Relaxed surfaces of AsSbTe3 (C2/m)

Miller indices refer to the conventional cell with roughly a = 14.7 Å, b = 4.1 Å, c = 10.2 Å, beta = 95.5°. A slab's termination, or an adsorbate's site, needn't be the most stable one. Unless it was free, the lattice is the bulk crystal's, which may come from another functional.

A (100) slab (4 As, 4 Sb and 12 Te atoms), relaxed in r2SCAN+rVV10:
20
Lattice="4.1347 0 0 0 10.0949 0 0 0 28.2261" pbc="T T F"
Te 0 6.2 7.134
Sb 2.067 4.576 8.324
Te 2.067 9.38 8.65
As 0 7.776 9.702
Te 0 2.371 9.966
Te 2.067 5.914 10.809
As 2.067 0.563 11.099
Te 0 9.035 12.154
Sb 0 3.784 12.416
Te 2.067 2.148 13.639
Te 2.067 6.739 14.587
Sb 0 5.103 15.81
Te 0 9.947 16.072
As 2.067 8.324 17.127
Te 2.067 2.973 17.417
Te 0 6.516 18.26
As 0 1.111 18.524
Te 2.067 9.602 19.577
Sb 2.067 4.311 19.902
Te 0 2.687 21.092

A (401) slab (6 As, 6 Sb and 18 Te atoms), relaxed in r2SCAN+rVV10:
30
Lattice="4.1347 0 0 -2.0674 22.086 0 0 0 25.1657" pbc="T T F"
Te 0 0.979 7.054
Te 2.065 4.506 7.427
Te -0.001 7.918 7.675
Sb -0.001 21.953 8.722
As -0.002 3.353 8.982
As 2.066 6.532 9.221
Sb -0.001 9.871 9.661
Te 2.065 1.954 10.619
Te 2.069 13.469 10.6
Te -0.001 5.37 10.831
Te 0 17.017 10.889
Te 2.067 20.389 11.033
Te 2.067 8.765 11.306
Sb 0 12.395 12.318
As 2.068 15.875 12.449
As 0 19.064 12.717
Sb 0 0.458 12.847
Te 2.068 4.088 13.859
Te 0 14.55 14.133
Te 0.001 7.483 14.334
Te 2.068 17.922 14.277
Te 2.07 10.899 14.546
Te -0.001 21.47 14.566
Sb 0.001 2.982 15.504
As 2.069 6.321 15.944
As 0.002 9.501 16.183
Sb 2.069 12.986 16.444
Te 0.001 4.935 17.49
Te 2.07 8.347 17.739
Te 0 11.875 18.112

A (40-1) slab (6 As, 6 Sb and 18 Te atoms), relaxed in r2SCAN+rVV10:
30
Lattice="4.1347 0 0 2.0674 20.9526 0 0 0 29.6822" pbc="T T F"
Te 4.135 11.137 7.115
Sb 2.067 9.235 7.611
Te 2.067 13.354 9.711
As 4.135 11.437 10.157
Te 2.067 9.325 10.369
Te 4.135 20.317 10.722
Sb 2.067 18.387 11.292
Te 4.135 15.744 12.062
As 2.067 13.656 12.432
Te 4.135 11.757 12.846
Te 4.135 1.834 13.269
As 4.135 20.902 13.681
Te 2.067 18.803 14.074
Te 2.067 8.813 14.263
Sb 4.135 6.877 14.831
Sb 4.135 16.156 14.851
Te 2.067 14.22 15.419
Te 2.067 4.23 15.608
As 4.135 2.131 16.001
Te 2.067 0.246 16.413
Te 4.135 11.276 16.836
As 2.067 9.377 17.25
Te 4.135 7.289 17.62
Sb 2.067 4.646 18.39
Te 4.135 2.716 18.961
Te 2.067 13.708 19.313
As 4.135 11.596 19.526
Te 2.067 9.678 19.972
Sb 2.067 13.798 22.071
Te 4.135 11.896 22.567

A (201) slab (6 As, 6 Sb and 18 Te atoms), relaxed in r2SCAN+rVV10:
30
Lattice="4.1347 0 0 -2.0674 13.0337 0 0 0 30.2873" pbc="T T F"
Te 2.066 8.38 7.141
Te -0.001 5.026 7.842
Te 2.067 1.527 8.432
Sb 2.065 10.806 8.502
As -0.001 7.469 9.016
As 2.066 4.35 9.648
Sb -0.001 0.917 10.355
Te -0.004 10.193 10.388
Te 2.066 6.792 10.878
Te -0.001 3.449 11.621
Te 2.067 0.087 12.919
Te 2.068 9.794 13.618
Sb 2.068 2.636 14.165
Te 0.001 6.319 14.193
As 2.067 12.256 14.874
As 0 9.064 15.413
Te -0.001 1.967 16.094
Sb 2.067 5.651 16.122
Te 0 11.527 16.669
Te 2.067 8.199 17.368
Te 0.001 4.838 18.667
Te 2.069 1.494 19.409
Sb 0.001 7.369 19.932
Te 2.071 11.127 19.899
As 2.069 3.936 20.64
As 0.001 0.817 21.271
Sb 0.003 10.514 21.785
Te 2.068 6.76 21.855
Te 0.001 3.26 22.446
Te 0.001 12.94 23.146
